Relaxed structures from a DFT study of the gas-phase ligand exchange Nb(CH3)3Cl2 + SiH2Cl2 → Nb(CH3)2Cl3 + SiH2ClCH3

They can include metastable forms and fragments. Learned potentials proposed many of the starting structures.

The reactants' complex (3 C, 4 Cl, 11 H, 1 Nb and 1 Si atoms, singlet), relaxed in ωB97X-D3(BJ):
20
pbc="F F F"
Nb -0.867 0.66 -0.26
C 1.05 1.577 -0.366
H 1.744 1.182 0.388
H 1.484 1.454 -1.371
H 0.884 2.655 -0.182
C -2.386 1.657 0.848
H -2.967 2.355 0.23
H -3.057 0.896 1.282
H -1.905 2.205 1.676
C -1.378 -1.159 -1.234
H -2.477 -1.143 -1.351
H -0.919 -1.209 -2.234
H -1.084 -2.041 -0.647
Cl -1.465 1.802 -2.183
Cl -0.302 -0.469 1.705
Cl 4.449 -3.002 0.806
Si 2.646 -2.043 0.872
H 2.84 -0.75 1.547
H 1.674 -2.93 1.528
Cl 2.036 -1.697 -1.053
